Relaxed structures: amorphous SiO2/HfO2 with an oxide layer of 75% Ge and 25% Ag

Each slab has the added oxide between SiO2 below and HfO2 above. Learned potentials melted, quenched and relaxed it. DFT then relaxed only its middle, for up to 12 steps.

A slab (Ag2Ge6Hf24O109Si24), relaxed in r2SCAN:
165
Lattice="10.5 0 0 0 10.5 0 0 0 29" pbc="T T F"
O 10.41 6.859 5.242
O 7.79 6.24 5.252
O 4.939 6.402 5.304
O 6.233 4.165 5.477
O 9.533 4.225 5.582
O 2.525 7.428 5.627
O 0.733 9.463 5.613
O 2.498 0.951 5.792
Si 6.339 5.727 5.807
Si 9.263 5.832 5.835
O 10.414 1.648 5.899
O 7.831 2.153 5.874
O 5.089 1.95 6.036
Si 0.988 7.881 5.963
Si 1.001 0.464 6.24
Si 6.422 2.822 6.345
Si 9.294 2.764 6.308
Si 3.802 6.824 6.419
Si 3.625 1.691 6.704
O 2.949 3.075 7.19
O 6.349 5.993 7.414
O 4.55 7.909 7.384
O 3.467 5.588 7.452
O 9.305 6.053 7.459
O 0.857 7.606 7.565
O 0.977 0.293 7.846
O 1.061 4.887 7.802
O 3.947 0.714 7.937
O 9.174 3.035 7.932
O 6.599 3.22 7.932
O 7.126 8.416 7.889
Si 2.572 4.368 8.065
Si 5.906 7.375 8.119
Si 0.24 6.236 8.195
O 9.079 9.995 8.577
O 6.504 0.295 8.682
Si 7.905 3.385 8.909
Si 7.565 9.588 8.908
Si 0.06 10.425 9.081
Si 4.935 0.683 9.215
O 2.892 4.041 9.62
O 7.877 4.818 9.663
O 5.622 7.14 9.677
O 0.463 6.435 9.789
O 0.819 9.274 9.947
O 0.038 1.238 9.993
O 4.527 1.996 10.133
O 7.975 2.271 10.087
O 4.496 9.895 10.102
O 7.432 8.92 10.414
Si 3.415 3.055 10.841
Si 6.421 7.738 10.943
Si 7.987 5.162 11.256
O 2.018 2.285 11.375
Si 0.371 6.234 11.383
Si 0.576 1.553 11.483
Si 1.2 9.205 11.505
O 9.516 5.445 11.589
O 7.192 6.508 11.626
Si 4.281 9.489 11.643
Si 8.172 2.358 11.696
O 2.758 8.931 11.829
O 0.245 7.883 12.011
O 5.345 8.32 12.001
O 9.759 2.272 12.142
O 4.089 3.838 12.063
O 7.596 3.832 12.099
O 0.78 0.088 12.228
O 7.259 1.18 12.318
O 1.442 5.573 12.336
O 4.611 0.259 12.601
Si 5.969 0.952 13.297
Ge 10.162 7.841 13.912
O 5.534 2.309 13.958
Hf 4.849 4.216 13.997
O 9.141 6.442 13.988
O 9.184 9.27 13.957
O 6.448 5.358 14.076
O 6.38 10.243 14.305
Hf 1.847 5.418 14.359
O 3.679 5.98 14.385
O 1.211 7.514 14.514
O 2.594 3.438 14.697
Ge 7.64 6.24 14.926
Ge 7.759 9.447 15.03
Ag 3.893 9.911 14.996
O 7.095 7.861 15.358
O 4.734 3.927 16.019
Ag 3.801 7.336 16.063
Ge 3.403 2.834 16.198
O 1.093 5.35 16.183
O 8.182 5.422 16.327
O 8.282 10.412 16.316
O 3.898 1.146 16.426
O 2.483 3.246 17.732
O 3.512 8.641 17.752
O 6.295 1.21 18.02
O 9.974 1.294 18.144
Hf 1.248 4.998 18.061
O 6.305 9.266 18.056
Hf 4.533 0.007 18.168
O 9.791 4.276 18.216
Hf 7.862 5.159 18.22
O 6.086 6.433 18.155
O 10.019 9.352 18.222
Hf 8.021 0.079 18.276
O 6.118 4.044 18.27
O 3.206 5.86 18.256
O 2.405 0.545 18.451
Ge 0.726 0.131 18.844
Ge 4.806 5.32 18.851
O 0.977 6.789 19.106
O 8.298 6.827 19.249
Hf 2.959 7.756 19.466
Hf 6.323 7.961 19.534
Hf 2.631 2.345 19.648
Hf 6.245 2.521 19.577
Hf 9.747 2.746 19.597
Hf 9.898 7.957 19.625
O 4.459 1.448 19.671
O 8.055 1.534 19.762
O 1.173 3.927 19.973
O 4.41 3.983 20.025
O 8.005 4.017 20.045
O 1.183 9.218 20.047
O 4.53 9.245 19.998
O 8.06 9.249 20.012
O 4.635 6.711 20.083
O 0.86 1.408 20.17
O 2.805 2.836 21.693
O 6.303 2.835 21.693
O 9.803 2.835 21.694
O 2.801 8.086 21.694
O 6.304 8.086 21.696
O 9.803 8.086 21.696
O 2.805 0.111 21.889
O 6.306 0.11 21.888
O 9.803 0.11 21.893
O 2.807 5.361 21.886
O 6.303 5.36 21.889
O 9.804 5.359 21.892
Hf 1.055 4.247 22.177
Hf 4.554 4.246 22.178
Hf 8.053 4.247 22.178
Hf 1.054 9.496 22.18
Hf 4.554 9.498 22.178
Hf 8.054 9.496 22.182
Hf 2.805 1.583 23.276
Hf 6.305 1.581 23.276
Hf 9.804 1.582 23.278
Hf 2.806 6.831 23.276
Hf 6.304 6.831 23.278
Hf 9.805 6.831 23.279
O 1.055 2.873 23.647
O 4.554 2.875 23.649
O 8.05 2.874 23.648
O 4.55 8.125 23.648
O 1.055 0.434 23.703
O 4.556 0.435 23.703
O 8.053 0.434 23.707
O 1.057 5.682 23.702
O 4.555 5.684 23.705
O 8.053 5.685 23.702
O 1.054 8.121 23.651
O 8.054 8.124 23.654

A slab (Ag2Ge6Hf24O109Si24), relaxed in r2SCAN:
165
Lattice="10.5 0 0 0 10.5 0 0 0 29" pbc="T T F"
O 7.074 5.351 5.307
O 8.519 3.264 5.378
O 4.987 6.878 5.467
O 9.658 9.838 5.498
O 0.181 1.954 5.646
O 5.812 2.971 5.745
O 0.359 4.674 5.658
O 2.232 6.563 5.737
O 10.15 7.222 5.669
O 7.643 7.976 5.747
O 3.707 4.437 5.781
Si 7.146 3.866 5.975
Si 6.57 6.749 5.957
Si 9.993 3.36 6.069
Si 3.713 6.039 6.129
Si 0.732 6.16 6.238
Si 9.18 8.419 6.174
Si 0.029 0.477 6.298
O 3.584 1.677 6.39
Si 4.358 3.107 6.479
O 1.559 10.446 6.506
Si 2.772 0.63 7.348
O 6.54 6.491 7.545
O 7.267 3.893 7.6
O 9.779 0.637 7.742
O 9.819 3.483 7.681
O 3.912 6.239 7.733
O 9.44 8.628 7.793
O 0.684 6.24 7.868
O 3.672 9.899 7.95
O 4.418 3.445 8.049
O 2.139 1.494 8.576
Si 8.556 4.02 8.555
Si 5.299 6.483 8.557
Si 9.726 9.904 8.819
O 8.817 5.601 8.878
O 5.171 7.976 9.203
Si 10.35 6.131 9.267
Si 4.154 9.233 9.305
Si 4.475 3.853 9.595
O 5.369 5.237 9.636
O 8.445 9.963 9.804
O 0.534 10.229 9.752
O 8.447 3.161 9.924
O 2.717 8.842 9.941
Si 1.381 1.129 9.972
O 10.183 7.53 10.11
O 4.88 10.453 10.09
O 2.975 4.035 10.174
O 0.68 5.198 10.36
O 4.967 2.564 10.474
O 0.326 2.211 10.554
O 2.938 6.484 10.806
O 2.635 1.094 11.006
Si 4.266 1.187 10.981
Si 9.355 2.578 11.149
Si 2.172 5.101 11.062
Si 2.732 7.988 11.305
Si 8.337 10.142 11.413
Si 10.258 7.771 11.732
O 8.683 1.205 11.755
O 4.088 8.46 11.998
O 6.919 9.622 11.956
O 1.323 8.052 12.135
O 9.421 9.117 12.127
O 9.502 3.725 12.299
O 4.729 0.754 12.467
O 9.645 6.459 12.464
Ge 5.281 9.594 12.575
O 2.329 4.867 12.687
O 7.37 5.099 12.961
Si 8.995 5.071 13.067
O 4.098 3.24 13.774
O 4.723 5.738 13.797
Si 3.43 4.719 13.937
O 5.325 8.881 14.111
Ge 6.346 5.397 14.368
O 9.416 5.075 14.656
O 2.409 1.389 14.81
Ag 8.581 9.393 14.791
O 5.321 1.011 14.997
Ge 4.015 2.128 15.098
O 7.197 6.762 15.163
O 2.783 4.841 15.418
Ag 1.463 6.642 15.395
Ge 5.135 9.87 15.549
O 6.509 4.146 15.577
Ge 1.878 0.086 15.806
Ge 8.794 6.347 15.767
O 9.988 7.583 15.848
O 3.331 9.433 15.846
O 0.249 10.045 15.814
O 6.733 9.47 16.091
O 4.161 2.708 16.735
O 8.586 5.431 17.333
O 2.051 0.348 17.541
O 1.306 2.863 17.564
O 8.533 2.906 17.586
Hf 3.014 4.14 17.639
Hf 6.75 4.075 17.562
O 1.28 5.396 17.632
O 4.942 0.012 17.651
O 8.472 0.011 17.724
O 4.922 5.093 17.694
O 4.968 7.984 17.681
O 8.31 8.009 17.661
O 1.521 8.23 17.694
Hf 10.067 9.101 17.67
Hf 10.208 3.961 18.035
Hf 3.295 9.145 18.076
Hf 6.706 9.21 18.076
O 6.448 2.483 18.794
Hf 4.83 1.366 19.141
Hf 8.406 1.426 19.056
Hf 1.448 1.452 19.137
Hf 4.944 6.538 19.132
O 3.25 2.591 19.183
Hf 8.41 6.648 19.183
Hf 1.441 6.714 19.16
O 10.158 7.738 19.296
O 6.853 5.162 19.421
O 10.403 10.458 19.374
O 10.177 2.517 19.469
O 3.116 5.226 19.508
O 3.234 7.711 19.509
O 6.672 7.708 19.538
O 6.695 0.078 19.634
O 10.099 5.216 19.611
O 3.212 10.48 19.659
O 1.452 1.119 21.246
O 4.957 1.116 21.245
O 8.455 1.119 21.249
O 1.452 6.37 21.247
O 4.957 6.366 21.243
O 8.458 6.367 21.243
O 1.456 3.84 21.442
O 4.955 3.838 21.436
O 8.456 3.839 21.445
O 1.454 9.091 21.445
O 4.956 9.088 21.439
O 8.454 9.09 21.439
Hf 3.205 4.954 21.727
Hf 6.706 4.953 21.726
Hf 10.206 4.955 21.731
Hf 3.206 10.203 21.728
Hf 6.705 10.205 21.73
Hf 10.204 10.206 21.731
Hf 1.455 2.367 22.831
Hf 4.955 2.368 22.829
Hf 8.455 2.367 22.835
Hf 1.454 7.618 22.833
Hf 4.956 7.616 22.829
Hf 8.454 7.617 22.829
O 3.205 1.071 23.2
O 6.706 1.073 23.205
O 10.205 1.073 23.206
O 3.207 6.32 23.201
O 6.706 6.322 23.199
O 10.203 6.322 23.206
O 3.206 3.513 23.254
O 6.702 3.515 23.256
O 10.206 3.516 23.259
O 3.206 8.762 23.255
O 6.704 8.764 23.256
O 10.202 8.765 23.257

A slab (Ag2Ge6Hf24O109Si24), relaxed in r2SCAN:
165
Lattice="10.5 0 0 0 10.5 0 0 0 29" pbc="T T F"
O 1.726 0.815 5.434
O 8.563 4.352 5.488
O 4.494 1.259 5.633
O 8.873 7.211 5.567
O 9.904 9.843 5.555
O 7.326 1.817 5.758
O 9.898 2.016 5.792
O 2.766 3.223 5.815
O 5.592 3.574 6.039
Si 0.227 0.651 6.096
Si 2.967 1.622 6.126
Si 8.208 5.837 6.144
O 6.58 5.995 6.096
Si 8.563 2.838 6.173
Si 5.797 2.002 6.301
O 1.761 5.754 6.32
Si 9.53 8.482 6.383
Si 2.728 4.519 6.769
Si 5.654 4.928 6.905
O 0.451 7.987 6.937
O 4.114 5.325 7.03
Si 1.43 6.865 7.471
O 8.553 8.902 7.596
O 0.432 0.506 7.712
O 2.876 1.287 7.721
O 8.64 5.703 7.715
O 8.455 3.114 7.787
O 5.712 1.647 7.872
O 2.737 7.598 8.101
O 2.188 3.916 8.184
O 6.353 4.644 8.351
Si 7.969 4.474 8.561
Si 1.719 0.686 8.696
O 0.811 6.047 8.723
O 6.681 10.021 9.014
Si 8.082 9.222 9.094
Si 5.962 0.935 9.24
O 2.108 9.757 9.197
Si 1.546 4.767 9.477
Si 2.662 8.319 9.601
O 4.504 0.697 9.855
O 7.997 7.802 9.874
O 9.173 10.111 9.902
O 1.492 1.509 10.112
O 8.246 4.352 10.098
O 4.117 8.64 10.332
O 6.855 1.655 10.398
O 0.34 4.144 10.417
O 2.792 4.986 10.517
O 1.668 7.785 10.723
Si 4.34 10.089 11.019
Si 9.45 4.509 11.156
Si 8.332 7.329 11.384
Si 9.462 10.014 11.483
Si 1.642 0.923 11.648
O 9.331 6.076 11.568
O 0.53 10.188 11.776
O 3.082 0.168 11.852
Si 6.865 0.928 11.858
O 5.726 10.246 11.913
O 9.323 8.48 12.025
Si 3.042 5.405 12.09
O 6.913 7.278 12.101
O 8.348 0.395 12.233
O 4.385 6.34 12.206
O 8.999 3.57 12.417
O 6.397 4.768 12.424
O 1.704 6.074 12.648
Hf 1.089 7.921 12.7
Si 5.878 6.258 12.829
O 1.373 1.808 12.923
O 6.529 2.058 12.956
Ge 7.408 3.585 13.154
O 3.294 4.171 13.155
Ag 4.121 1.776 13.585
O 2.7 8.566 13.553
O 10.463 7.299 14.293
O 6.031 6.536 14.398
O 0.152 9.966 14.691
Hf 0.93 1.285 14.947
O 7.158 3.711 14.871
Ge 2.834 4.334 14.885
O 9.885 2.38 15.093
Ge 3.226 9.166 15.103
O 3.053 0.394 15.174
O 9.452 5.031 15.246
O 1.643 5.479 15.333
O 2.406 2.744 15.364
Si 0.131 6.082 15.42
O 4.968 8.888 15.392
Ag 6.589 0.372 15.481
O 7.804 8.609 15.45
O 4.378 4.748 15.675
Ge 6.289 7.729 15.678
O 4.992 2.061 15.895
Ge 5.7 3.636 15.946
Hf 9.766 8.71 15.946
O 2.201 8.545 16.343
Hf 8.85 3.454 16.369
O 10.367 6.998 16.732
O 8.165 1.571 16.888
O 1.269 1.024 17.114
Hf 3.276 1.616 17.132
O 6.261 6.941 17.195
O 6.754 3.868 17.309
O 3.023 6.343 17.653
O 2.433 3.416 17.84
O 9.768 9.665 17.753
O 6.444 10.162 17.809
O 9.912 3.834 17.935
O 3.517 10.282 18.042
Hf 2.981 8.225 18.174
Hf 8.244 0.43 18.39
Ge 3.049 4.906 18.546
O 4.688 1.954 18.654
Hf 0.831 0.032 18.962
Hf 0.701 3.151 19.214
Hf 6.076 3.405 19.248
O 4.659 4.848 19.165
Hf 6.257 6.964 19.215
O 4.678 8.343 19.241
Hf 5.232 10.436 19.238
O 9.87 1.386 19.302
O 1.686 8.745 19.522
O 7.023 1.532 19.679
O 1.952 1.556 19.667
O 1.75 4.91 19.718
O 7.141 5.119 19.697
O 7.314 8.506 19.701
O 0.636 3.317 21.324
O 5.886 3.317 21.33
O 0.634 6.819 21.325
O 5.884 6.82 21.33
O 0.634 10.317 21.325
O 5.883 10.318 21.331
O 3.165 3.318 21.523
O 8.413 3.319 21.527
O 3.163 6.818 21.524
O 8.411 6.821 21.528
O 3.162 10.319 21.524
O 8.411 10.319 21.527
Hf 2.051 1.569 21.808
Hf 7.3 1.569 21.816
Hf 2.052 5.067 21.808
Hf 7.302 5.069 21.814
Hf 2.05 8.568 21.808
Hf 7.298 8.57 21.817
Hf 4.637 3.317 22.914
Hf 9.889 3.318 22.912
Hf 4.635 6.817 22.914
Hf 9.887 6.819 22.911
Hf 4.634 10.318 22.915
Hf 9.887 10.318 22.912
O 0.682 1.569 23.279
O 3.489 1.569 23.337
O 5.931 1.568 23.287
O 8.742 1.569 23.34
O 0.683 5.066 23.279
O 3.491 5.068 23.338
O 5.931 5.068 23.284
O 8.743 5.071 23.339
O 0.682 8.569 23.282
O 3.489 8.568 23.336
O 5.93 8.568 23.289
O 8.742 8.57 23.34

A slab (Ag2Ge6Hf24O109Si24), relaxed in r2SCAN:
165
Lattice="10.5 0 0 0 10.5 0 0 0 29" pbc="T T F"
O 9.453 1.031 5.394
O 2.692 1.472 5.406
O 0.976 9.902 5.386
O 3.265 4.152 5.629
O 9.105 8.671 5.593
O 3.424 9.337 5.579
O 4.354 6.725 5.652
O 8.498 3.562 5.775
Si 9.963 10.041 5.905
O 0.69 3.065 6.024
Si 2.359 10.477 6.001
O 5.934 4.643 6.064
O 8.193 6.123 6.119
Si 9.647 2.476 6.189
Si 2.338 2.895 6.156
Si 4.397 5.188 6.267
Si 4.208 8.184 6.399
Si 7.524 4.675 6.504
Si 8.807 7.499 6.726
O 5.645 8.907 6.677
O 9.979 10.101 7.527
O 2.252 0.192 7.633
O 10.143 7.243 7.589
O 2.799 2.696 7.713
O 9.347 2.107 7.752
O 3.961 5.355 7.835
O 3.351 7.867 7.752
O 7.769 8.031 7.832
O 7.481 0.161 7.879
Si 6.704 9.219 7.862
O 7.533 4.379 8.09
Si 9.003 0.622 8.309
Si 2.952 1.328 8.577
Si 3.072 6.487 8.587
O 1.5 6.109 8.721
O 4.458 0.77 8.841
Si 10.491 6.591 9.037
O 5.987 9.17 9.301
O 9.328 5.543 9.505
Si 8.045 4.531 9.615
O 9.194 0.615 9.9
O 2.142 1.428 9.958
O 3.765 6.898 10.01
Si 5.12 10.344 9.993
O 8.545 3.141 10.232
O 0.22 7.479 10.395
O 6.807 4.966 10.615
O 4.003 9.536 10.814
O 6.008 0.855 10.864
Si 9.143 1.841 10.971
Si 3.866 7.974 11.242
O 1.743 5.452 11.323
Si 1.679 1.785 11.458
O 0.121 2.173 11.48
Si 1.169 6.961 11.615
O 4.325 4.857 11.874
O 2.405 7.923 11.933
O 2.557 3.022 11.971
Si 5.922 4.572 11.954
O 8.183 1.428 12.2
Si 2.763 4.581 12.246
Si 6.558 1.449 12.259
O 5.063 7.648 12.266
O 6.122 3.019 12.37
O 1.932 0.571 12.481
Ag 8.594 6.402 12.982
O 0.314 6.884 12.986
O 6.467 5.545 13.166
O 6.026 0.473 13.419
O 2.363 4.968 13.777
Ge 5.657 7.034 13.823
Si 2.299 0.395 14.037
O 6.921 8.15 14.269
Ge 0.875 5.869 14.367
O 2.571 9.365 14.396
O 3.636 1.282 14.467
O 10.145 4.681 14.477
Ge 5.152 0.535 14.945
O 4.333 6.882 14.902
O 1.108 1.065 14.963
O 9.238 7.005 15.291
O 8.455 10.068 15.284
O 8.753 2.631 15.559
Ge 8.132 8.286 15.591
Ag 3.153 3.716 15.738
O 1.537 6.753 15.694
O 6.245 1.676 15.76
Ge 8.005 1.138 15.91
Hf 8.639 4.706 15.863
Hf 3.15 8.177 15.891
O 4.942 9.581 15.898
O 6.929 5.793 15.952
Ge 1.417 0.842 16.662
O 1.816 9.635 16.999
O 9.861 5.012 17.347
O 7.748 8.331 17.341
O 2.721 1.671 17.377
O 4.915 4.09 17.497
O 2.148 4.566 17.604
O 7.727 0.879 17.667
O 7.53 4.049 17.714
O 2.662 7.45 17.722
O 5.217 7.622 17.737
O 0.033 0.525 17.756
Hf 6.1 5.747 17.785
O 5.098 0.757 17.941
Hf 1.013 6.158 17.955
O 0.035 8.08 17.971
Hf 6.083 2.495 18.098
Hf 5.999 9.475 18.084
Si 0.669 9.537 18.432
Hf 3.448 0.907 19.235
Hf 3.32 4.149 19.172
Hf 8.909 4.424 19.223
Hf 8.811 7.863 19.223
Hf 8.975 1.058 19.322
O 9.914 2.738 19.301
Hf 3.762 7.499 19.344
O 4.705 5.751 19.426
O 7.41 6.158 19.386
O 4.475 9.43 19.428
O 4.665 2.576 19.529
O 9.982 6.145 19.524
O 1.881 9.753 19.547
O 9.851 9.665 19.574
O 7.346 2.444 19.709
O 2.131 6.044 19.72
O 7.261 9.406 19.655
O 2.173 2.512 19.771
O 3.205 0.806 21.334
O 8.456 0.805 21.336
O 3.205 4.3 21.332
O 8.454 4.302 21.337
O 3.203 7.805 21.33
O 8.452 7.803 21.335
O 0.677 0.809 21.531
O 5.927 0.801 21.524
O 0.675 4.304 21.528
O 5.926 4.298 21.529
O 0.675 7.805 21.53
O 5.925 7.799 21.526
Hf 1.794 2.556 21.819
Hf 7.045 2.55 21.817
Hf 7.04 6.05 21.818
Hf 1.789 6.054 21.814
Hf 1.791 9.556 21.816
Hf 7.042 9.551 21.817
Hf 4.459 0.8 22.918
Hf 9.708 0.805 22.921
Hf 4.456 4.298 22.918
Hf 9.707 4.302 22.921
Hf 4.454 7.799 22.915
Hf 9.704 7.803 22.92
O 5.606 2.546 23.343
O 0.356 2.556 23.347
O 3.164 2.554 23.294
O 8.413 2.553 23.294
O 5.601 6.048 23.342
O 0.352 6.052 23.343
O 3.16 6.055 23.285
O 8.409 6.056 23.293
O 5.603 9.55 23.339
O 0.352 9.555 23.342
O 3.161 9.551 23.289
O 8.41 9.554 23.292

A slab (Ag2Ge6Hf24O109Si24), relaxed in r2SCAN:
165
Lattice="10.5 0 0 0 10.5 0 0 0 29" pbc="T T F"
O 9.097 1.572 5.3
O 8.231 4.339 5.388
O 7.171 6.848 5.39
O 8.261 9.441 5.446
O 0.413 10.182 5.689
Si 9.341 0.075 5.951
O 3.192 10.084 6.041
Si 8.939 3.014 6.092
O 5.529 4.785 6.06
Si 7.1 5.345 6.07
Si 7.196 8.347 6.078
O 5.653 8.899 6.096
O 5.599 0.946 6.274
O 2.897 3.779 6.513
O 10.487 3.394 6.603
Si 4.717 10.113 6.661
Si 1.708 10.411 6.673
O 1.726 1.472 7.111
O 7.702 2.66 7.115
Si 4.393 4.19 7.119
Si 1.526 3.075 7.177
Si 6.295 1.896 7.412
O 9.164 0.213 7.569
O 7.541 5.536 7.63
O 7.702 8.119 7.607
O 5.116 2.912 7.814
O 1.435 9.415 7.929
O 4.487 10.1 8.27
O 4.138 5.215 8.351
O 6.744 0.899 8.604
Si 7.386 6.855 8.574
O 1.603 3.578 8.71
Si 8.28 0.438 8.889
O 5.848 6.997 9.073
Si 1.563 9.55 9.592
Si 4.887 5.768 9.691
O 8.113 9.559 9.744
O 8.39 6.672 9.812
Si 4.437 10.499 9.826
O 8.76 1.55 9.963
O 4.471 1.62 10.084
O 0.71 0.307 10.207
Si 1.492 3.985 10.24
O 1.112 8.114 10.164
O 3.018 9.855 10.226
O 5.399 4.325 10.382
O 0.964 5.49 10.411
O 5.552 9.643 10.623
O 2.967 3.777 10.848
O 4.072 6.597 10.814
O 0.512 2.929 10.941
Si 4.427 3.071 10.867
Si 7.099 9.485 11.01
Si 0.925 6.899 11.215
Si 0.666 1.395 11.442
Si 8.441 6.821 11.428
Si 8.417 1.515 11.573
O 7.438 8.088 11.783
O 7.407 0.282 11.928
O 7.644 2.877 11.933
O 9.96 7.107 11.88
O 7.928 5.484 12.134
O 9.815 1.16 12.296
O 1.959 1.293 12.391
O 4.588 2.61 12.418
O 2.059 6.842 12.374
Si 3.692 6.907 12.379
Si 7.774 4.115 12.992
O 4.111 8.369 12.957
O 4.47 5.846 13.309
Ge 3.277 1.861 13.364
O 4.028 0.382 13.873
O 9.003 3.688 13.902
O 6.411 4.235 13.867
Ag 6.602 9.086 13.994
Ag 6.128 1.75 14.097
Ge 3.601 9.264 14.414
Si 5.631 5.576 14.45
O 6.784 6.703 14.625
O 7.903 0.746 14.732
O 3.209 2.869 14.737
O 1.93 8.965 14.782
O 0.843 4.185 15
O 10.118 7.59 15.286
Ge 9.728 3.876 15.491
O 2.354 6.264 15.721
O 4.672 9.078 15.734
O 4.859 5.248 15.825
Ge 1.29 7.617 15.755
Hf 2.552 4.305 15.935
Hf 8.296 7.051 16.058
O 8.809 5.141 16.245
Ge 7.768 0.127 16.291
O 7.236 8.964 16.312
O 9.698 2.451 16.52
O 9.01 0.087 17.545
O 6.564 0.769 17.508
O 1.471 8.074 17.495
O 1.332 3.613 17.608
O 3.838 3.838 17.626
O 6.898 6.778 17.59
O 4.011 0.583 17.703
Hf 5.069 9.271 17.74
O 4.255 7.434 17.829
O 9.271 7.687 17.78
O 0.992 0.628 17.913
O 6.452 3.845 17.871
Hf 5.239 5.607 17.913
Ge 0.139 2.252 18.061
Hf 5.125 2.262 18.206
Hf 10.407 9.259 18.274
O 9.074 2.296 19.066
Hf 2.664 7.408 19.226
Hf 7.814 0.39 19.299
Hf 2.604 0.498 19.273
Hf 7.851 4 19.334
Hf 2.463 4.055 19.317
Hf 7.972 7.259 19.294
O 3.797 5.631 19.399
O 8.979 5.556 19.397
O 3.706 9.262 19.358
O 6.479 9.269 19.377
O 3.716 2.243 19.629
O 1.145 2.3 19.73
O 1.35 5.767 19.713
O 6.487 2.077 19.765
O 6.437 5.684 19.771
O 1.254 9.195 19.776
O 9.035 9.283 19.76
O 2.356 0.454 21.389
O 7.608 0.462 21.396
O 2.358 3.958 21.39
O 7.608 3.952 21.396
O 2.358 7.456 21.394
O 7.607 7.456 21.395
O 5.08 0.458 21.585
O 10.329 0.456 21.584
O 5.08 3.955 21.588
O 10.33 3.958 21.587
O 5.081 7.456 21.589
O 10.329 7.457 21.588
Hf 0.945 2.207 21.871
Hf 6.198 2.206 21.881
Hf 0.946 5.707 21.877
Hf 6.195 5.705 21.878
Hf 0.945 9.207 21.875
Hf 6.195 9.208 21.876
Hf 3.608 0.455 22.974
Hf 8.861 0.456 22.979
Hf 3.608 3.954 22.977
Hf 8.861 3.955 22.98
Hf 3.609 7.455 22.978
Hf 8.86 7.456 22.979
O 2.314 2.207 23.344
O 2.314 9.21 23.349
O 7.565 9.21 23.349
O 4.756 2.204 23.403
O 7.565 2.209 23.358
O 10.009 2.205 23.4
O 2.314 5.707 23.352
O 4.756 5.705 23.403
O 7.565 5.707 23.351
O 10.007 5.706 23.402
O 4.755 9.206 23.4
O 10.007 9.206 23.402
